Relaxed crystal structures

C2H5O2N (P21/c), relaxed in r2SCAN+D4:
{"group": "P2_1/n", "cell": {"a": 5.05, "b": 11.684, "c": 5.442, "beta": 112.71}, "sites": [["N", "4e", 0.2871, 0.087, 0.7382], ["C", "4e", 0.0629, 0.1255, 0.0631], ["C", "4e", 0.0508, 0.1461, 0.7829], ["O", "4e", 0.2972, 0.0927, 0.2367], ["O", "4e", 0.8369, 0.1442, 0.1028], ["H", "4e", 0.275, 0.0965, 0.5421], ["H", "4e", 0.4867, 0.1171, 0.8665], ["H", "4e", 0.2826, 0.0008, 0.7742], ["H", "4e", 0.0703, 0.2376, 0.7552], ["H", "4e", 0.8464, 0.1171, 0.6356]]}

LiSiON (Pca21), relaxed in r2SCAN+D4:
{"group": "Pca2_1", "cell": {"a": 5.171, "b": 6.318, "c": 4.734}, "sites": [["Li", "4a", 0.0971, 0.6137, 0.01], ["Si", "4a", 0.0806, 0.1214, -0.0017], ["N", "4a", 0.1081, 0.0867, 0.3629], ["O", "4a", 0.9589, 0.3454, 0.916]]}

LiOCN (R3m), relaxed in r2SCAN+D4:
{"group": "R3m", "cell": {"a": 3.215, "c": 14.211}, "sites": [["Li", "3a", 0, 0, 0], ["C", "3a", 0, 0, 0.5089], ["N", "3a", 0, 0, 0.5921], ["O", "3a", 0, 0, 0.4235]]}

C2H5O2N (P32), relaxed in r2SCAN+D4:
{"group": "P3_2", "cell": {"a": 6.924, "c": 5.465}, "sites": [["N", "3a", 0.2442, 0.0305, 0.5035], ["C", "3a", 0.3919, -0.0017, 0.1022], ["C", "3a", 0.3958, 0.9713, 0.3785], ["O", "3a", 0.2334, 0.0153, 0.0123], ["O", "3a", 0.5434, -0.0067, 0.9823], ["H", "3a", 0.2506, 0.019, 0.694], ["H", "3a", 0.2928, 0.1945, 0.4579], ["H", "3a", 0.0816, 0.928, 0.4475], ["H", "3a", 0.3413, 0.7973, 0.4189], ["H", "3a", 0.5632, 0.0737, 0.4522]]}

C2H5O2N (P32), relaxed in vdW-DF2:
{"group": "P3_2", "cell": {"a": 7.127, "c": 5.597}, "sites": [["N", "3a", 0.2442, 0.0278, 0.5035], ["C", "3a", 0.3917, 0.9984, 0.1043], ["C", "3a", 0.3948, 0.9703, 0.3777], ["O", "3a", 0.2347, 0.0129, 0.015], ["O", "3a", 0.5432, 0.997, 0.9876], ["H", "3a", 0.2511, 0.015, 0.6894], ["H", "3a", 0.2911, 0.1878, 0.4624], ["H", "3a", 0.086, 0.9283, 0.4481], ["H", "3a", 0.3413, 0.8011, 0.4181], ["H", "3a", 0.5569, 0.0714, 0.4512]]}
